Relaxed structures from a DFT study of C in place of N at the 180° domain wall on (21-30) in wurtzite AlN

They can include metastable forms and reference structures, such as a clean host or a free molecule. Learned potentials proposed many of the starting structures, and made any amorphous part.

The defect with the wall at one place (Al108CN107, charge -1), relaxed in r2SCAN+rVV10:
216
Lattice="10.0516 0 0 0 8.0474 0 -0.0002 2.8696 26.946" pbc="T T T"
N 2.689 0.24 0.371
N 7.715 0.24 0.372
Al 4.591 0.251 0.377
Al 9.617 0.252 0.377
N 0.175 1.944 0.705
Al 2.078 1.931 0.708
N 5.2 1.944 0.705
Al 7.103 1.931 0.708
N 2.682 5.42 1.374
Al 4.592 5.423 1.384
N 7.708 5.42 1.374
Al 9.618 5.423 1.384
N 0.188 7.136 1.673
Al 2.063 7.129 1.667
N 5.213 7.135 1.674
Al 7.089 7.129 1.666
N 2.696 2.541 2.34
Al 4.577 2.539 2.338
N 7.722 2.541 2.339
Al 9.603 2.54 2.337
N 0.183 4.256 2.671
Al 2.066 4.261 2.67
N 5.209 4.256 2.673
Al 7.091 4.261 2.669
N 2.689 7.711 3.328
Al 4.578 7.713 3.339
N 7.714 7.711 3.327
Al 9.604 7.714 3.336
N 0.176 1.389 3.661
Al 2.067 1.386 3.67
N 5.202 1.388 3.664
Al 7.093 1.386 3.669
N 2.689 4.832 4.328
Al 4.578 4.833 4.337
N 7.715 4.832 4.327
Al 9.605 4.833 4.336
N 0.176 6.559 4.649
Al 2.068 6.559 4.661
N 5.202 6.558 4.654
Al 7.094 6.559 4.658
N 2.69 1.96 5.322
Al 4.58 1.959 5.33
N 7.715 1.96 5.32
Al 9.606 1.961 5.327
N 0.177 3.683 5.651
Al 2.067 3.684 5.663
N 5.203 3.683 5.654
Al 7.093 3.684 5.66
N 2.69 7.133 6.314
Al 4.58 7.132 6.324
N 7.715 7.133 6.309
Al 9.606 7.135 6.317
N 0.177 0.81 6.642
N 5.203 0.808 6.647
Al 2.068 0.809 6.658
Al 7.094 0.809 6.655
N 2.691 4.257 7.313
Al 4.581 4.257 7.323
N 7.717 4.257 7.309
Al 9.608 4.258 7.32
N 0.179 5.983 7.625
N 5.203 5.982 7.639
Al 7.094 5.982 7.646
Al 2.068 5.982 7.653
N 2.693 1.384 8.307
Al 4.582 1.382 8.319
N 7.717 1.383 8.303
Al 9.609 1.386 8.314
N 0.179 3.109 8.633
N 5.207 3.106 8.636
Al 7.099 3.108 8.649
Al 2.068 3.108 8.653
N 2.695 6.556 9.299
Al 4.582 6.554 9.312
N 7.719 6.557 9.289
Al 9.611 6.557 9.295
N 0.182 8.277 9.616
Al 2.071 8.279 9.647
N 5.206 8.278 9.634
Al 7.097 8.277 9.64
N 2.695 3.682 10.3
Al 4.584 3.68 10.308
N 7.726 3.681 10.295
Al 9.622 3.686 10.317
N 0.186 5.417 10.594
N 5.215 5.401 10.619
Al 7.103 5.406 10.63
Al 2.072 5.409 10.651
N 7.72 8.85 11.287
Al 9.615 8.848 11.291
N 2.698 8.853 11.296
Al 4.585 8.852 11.307
N 0.186 2.506 11.602
Al 2.071 2.534 11.642
N 5.215 2.529 11.616
Al 7.101 2.526 11.624
N 2.741 5.983 12.282
Al 4.614 5.975 12.297
N 7.702 5.99 12.27
Al 9.618 5.97 12.295
N 0.186 7.716 12.605
Al 2.072 7.686 12.624
N 5.213 7.709 12.631
Al 7.101 7.7 12.622
N 2.744 3.094 13.286
Al 4.611 3.103 13.295
N 7.708 3.073 13.28
Al 9.613 3.089 13.293
C 0.186 4.814 13.624
Al 2.072 4.824 13.629
N 5.251 4.821 13.618
Al 7.155 4.819 13.623
Al 9.615 8.247 14.289
N 2.698 8.274 14.291
Al 4.572 8.281 14.296
N 7.734 8.261 14.289
N 0.169 1.9 14.593
Al 2.073 1.946 14.569
N 5.205 1.935 14.594
Al 7.114 1.927 14.581
N 2.746 5.438 15.264
Al 4.63 5.432 15.252
N 7.676 5.416 15.295
Al 9.61 5.421 15.261
N 0.166 7.125 15.63
Al 2.067 7.101 15.581
N 5.21 7.136 15.598
Al 7.107 7.114 15.592
N 2.172 2.545 16.333
Al 5.305 2.539 16.335
N 7.203 2.524 16.343
Al 0.263 2.553 16.32
Al 2.797 4.235 16.654
N 4.705 4.23 16.678
Al 7.803 4.221 16.681
N 9.69 4.228 16.712
N 2.185 7.72 17.345
Al 5.295 7.719 17.343
Al 0.274 7.725 17.353
N 7.205 7.718 17.354
Al 2.796 9.431 17.618
N 4.674 9.431 17.647
Al 7.833 9.423 17.631
N 9.706 9.437 17.652
Al 0.285 4.835 18.303
N 2.171 4.839 18.306
Al 5.313 4.834 18.3
N 7.189 4.837 18.327
Al 2.798 6.559 18.625
N 4.681 6.552 18.646
Al 7.826 6.556 18.632
N 9.708 6.554 18.655
Al 0.286 10.014 19.298
N 2.176 10.01 19.301
Al 5.311 10.01 19.297
N 7.201 10.009 19.306
Al 2.796 3.685 19.624
N 4.686 3.684 19.639
Al 7.826 3.683 19.634
N 9.716 3.687 19.651
Al 0.287 7.132 20.3
N 2.177 7.131 20.302
Al 5.313 7.13 20.294
N 7.202 7.131 20.306
Al 2.797 8.857 20.617
N 4.69 8.856 20.63
Al 7.824 8.856 20.622
N 9.716 8.858 20.633
Al 0.287 4.259 21.294
N 2.177 4.259 21.294
Al 5.311 4.257 21.288
N 7.201 4.258 21.3
Al 2.799 5.983 21.619
N 4.69 5.981 21.628
Al 7.825 5.982 21.622
N 9.715 5.982 21.633
Al 0.285 9.431 22.287
N 2.178 9.431 22.29
Al 5.31 9.43 22.285
N 7.203 9.431 22.293
Al 2.801 3.108 22.61
N 4.69 3.108 22.621
Al 7.827 3.108 22.613
N 9.716 3.109 22.625
Al 0.286 6.557 23.282
N 2.177 6.553 23.286
Al 5.312 6.556 23.279
N 7.202 6.553 23.288
Al 2.801 8.277 23.607
N 4.69 8.278 23.618
Al 7.826 8.276 23.608
N 9.716 8.279 23.62
Al 0.288 3.681 24.281
N 2.171 3.686 24.275
Al 5.314 3.68 24.278
N 7.196 3.686 24.277
Al 2.802 5.402 24.61
N 4.683 5.4 24.609
Al 7.828 5.402 24.611
N 9.709 5.401 24.611
Al 0.29 8.861 25.281
N 2.166 8.854 25.273
Al 5.316 8.86 25.28
N 7.192 8.854 25.274
Al 2.788 10.566 25.563
N 4.697 10.569 25.574
Al 7.813 10.566 25.564
N 9.723 10.569 25.575
Al 0.276 6.012 26.241
N 2.179 5.998 26.244
Al 5.301 6.011 26.24
N 7.204 5.998 26.244
Al 2.788 7.691 26.57
N 4.69 7.702 26.576
Al 7.814 7.69 26.57
N 9.716 7.702 26.576

The defect with the wall at one place (Al108CN107, charge -1), relaxed in r2SCAN+rVV10:
216
Lattice="10.0516 0 0 0 8.0474 0 -0.0002 2.8696 26.946" pbc="T T T"
N 2.689 0.24 0.372
N 7.714 0.24 0.372
Al 4.591 0.252 0.378
Al 9.616 0.252 0.378
N 0.175 1.944 0.704
Al 2.078 1.931 0.708
N 5.2 1.944 0.704
Al 7.103 1.931 0.707
N 2.682 5.42 1.375
Al 4.591 5.423 1.385
N 7.708 5.42 1.374
Al 9.617 5.423 1.384
N 0.187 7.136 1.673
Al 2.063 7.129 1.667
N 5.213 7.135 1.674
Al 7.088 7.129 1.666
N 2.696 2.541 2.34
Al 4.577 2.539 2.338
N 7.721 2.541 2.338
Al 9.603 2.54 2.337
N 0.183 4.256 2.672
Al 2.066 4.261 2.67
N 5.209 4.256 2.673
Al 7.091 4.261 2.669
N 2.689 7.711 3.329
Al 4.578 7.713 3.339
N 7.714 7.711 3.327
Al 9.604 7.714 3.336
N 0.177 1.389 3.661
Al 2.068 1.386 3.67
N 5.202 1.389 3.663
Al 7.093 1.386 3.668
N 2.689 4.832 4.328
Al 4.579 4.833 4.337
N 7.715 4.833 4.326
Al 9.605 4.834 4.336
N 0.177 6.559 4.649
Al 2.069 6.559 4.661
N 5.202 6.558 4.654
Al 7.094 6.559 4.658
N 2.69 1.96 5.322
Al 4.58 1.96 5.329
N 7.715 1.96 5.319
Al 9.606 1.961 5.326
N 0.177 3.684 5.651
Al 2.068 3.684 5.663
N 5.203 3.683 5.654
Al 7.094 3.684 5.66
N 2.69 7.133 6.314
Al 4.58 7.132 6.324
N 7.715 7.134 6.309
Al 9.607 7.135 6.317
N 0.178 0.811 6.641
N 5.204 0.809 6.646
Al 2.068 0.81 6.657
Al 7.094 0.81 6.654
N 2.692 4.257 7.313
Al 4.582 4.257 7.323
N 7.718 4.258 7.309
Al 9.609 4.259 7.32
N 0.18 5.983 7.624
N 5.204 5.982 7.639
Al 7.095 5.982 7.645
Al 2.069 5.982 7.653
N 2.694 1.385 8.306
Al 4.583 1.383 8.317
N 7.718 1.384 8.301
Al 9.61 1.387 8.312
N 0.18 3.109 8.634
N 5.208 3.106 8.637
Al 7.101 3.109 8.649
Al 2.069 3.109 8.654
N 2.697 6.555 9.3
Al 4.584 6.554 9.313
N 7.72 6.557 9.288
Al 9.612 6.557 9.295
N 0.183 8.277 9.613
Al 2.072 8.279 9.644
N 5.208 8.278 9.631
Al 7.098 8.278 9.637
N 2.696 3.682 10.301
Al 4.585 3.681 10.309
N 7.728 3.682 10.295
Al 9.624 3.688 10.318
N 0.188 5.419 10.594
N 5.216 5.402 10.621
Al 7.104 5.407 10.631
Al 2.075 5.409 10.652
Al 9.616 8.848 11.286
N 2.701 8.852 11.292
Al 4.586 8.853 11.303
N 7.723 8.851 11.281
N 0.189 2.505 11.602
Al 2.075 2.531 11.646
N 5.217 2.527 11.616
Al 7.104 2.526 11.626
N 2.744 5.984 12.286
Al 4.619 5.976 12.303
N 7.703 5.994 12.271
Al 9.619 5.972 12.296
N 0.188 7.72 12.601
Al 2.074 7.691 12.623
N 5.216 7.714 12.626
Al 7.103 7.708 12.62
N 2.743 3.085 13.289
Al 4.617 3.104 13.291
N 7.702 3.067 13.283
Al 9.617 3.09 13.287
C 0.18 4.818 13.627
Al 2.074 4.82 13.621
N 5.247 4.825 13.627
Al 7.163 4.821 13.621
Al 9.62 8.244 14.285
N 2.699 8.274 14.288
Al 4.579 8.274 14.29
N 7.731 8.269 14.284
N 0.189 1.906 14.622
N 5.218 1.941 14.628
Al 7.099 1.939 14.62
Al 2.065 1.952 14.61
N 2.743 5.406 15.303
Al 4.604 5.406 15.288
N 7.708 5.407 15.316
Al 9.604 5.398 15.293
N 0.163 7.123 15.621
Al 2.069 7.102 15.573
N 5.204 7.124 15.589
Al 7.11 7.115 15.579
Al 4.585 2.56 16.247
Al 9.627 2.56 16.235
N 7.718 2.543 16.257
N 2.683 2.55 16.256
N 0.167 4.244 16.633
Al 2.066 4.248 16.571
N 5.207 4.242 16.6
Al 7.107 4.235 16.587
Al 0.275 7.726 17.343
N 2.178 7.71 17.34
Al 5.297 7.722 17.33
N 7.198 7.713 17.344
Al 2.78 9.403 17.66
N 4.684 9.412 17.671
Al 7.819 9.402 17.663
N 9.715 9.417 17.678
N 2.184 4.844 18.344
Al 5.296 4.842 18.338
N 7.204 4.842 18.349
Al 0.274 4.845 18.354
Al 2.802 6.551 18.62
N 4.678 6.557 18.641
Al 7.827 6.551 18.622
N 9.702 6.559 18.653
Al 0.286 10.014 19.296
N 2.168 10.012 19.309
Al 5.312 10.009 19.291
N 7.193 10.012 19.308
Al 2.798 3.685 19.623
N 4.68 3.677 19.642
Al 7.825 3.684 19.628
N 9.705 3.68 19.655
Al 0.286 7.138 20.298
N 2.176 7.135 20.299
Al 5.312 7.136 20.292
N 7.201 7.135 20.3
Al 2.797 8.857 20.624
N 4.688 8.859 20.633
Al 7.823 8.857 20.624
N 9.714 8.861 20.637
Al 0.286 4.257 21.298
N 2.175 4.256 21.298
Al 5.311 4.255 21.291
N 7.2 4.256 21.299
Al 2.796 5.982 21.615
N 4.689 5.981 21.623
Al 7.822 5.982 21.616
N 9.714 5.982 21.629
Al 0.283 9.432 22.289
N 2.176 9.432 22.294
Al 5.309 9.43 22.286
N 7.202 9.432 22.293
Al 2.799 3.109 22.613
N 4.688 3.108 22.623
Al 7.825 3.109 22.614
N 9.714 3.109 22.628
Al 0.285 6.557 23.28
N 2.176 6.553 23.284
Al 5.311 6.556 23.276
N 7.202 6.553 23.284
Al 2.8 8.276 23.608
N 4.689 8.278 23.619
Al 7.825 8.276 23.608
N 9.715 8.279 23.621
Al 0.287 3.681 24.283
N 2.169 3.686 24.278
Al 5.313 3.681 24.28
N 7.194 3.686 24.278
Al 2.801 5.403 24.61
N 4.683 5.401 24.608
Al 7.827 5.403 24.61
N 9.708 5.401 24.61
Al 0.29 8.861 25.281
N 2.166 8.854 25.274
Al 5.315 8.86 25.28
N 7.191 8.854 25.274
Al 2.787 10.566 25.564
N 4.696 10.569 25.574
Al 7.813 10.566 25.564
N 9.722 10.569 25.575
Al 0.276 6.012 26.241
N 2.178 5.998 26.243
Al 5.301 6.012 26.239
N 7.204 5.998 26.243
Al 2.788 7.69 26.571
N 4.69 7.702 26.576
Al 7.814 7.69 26.57
N 9.715 7.702 26.577
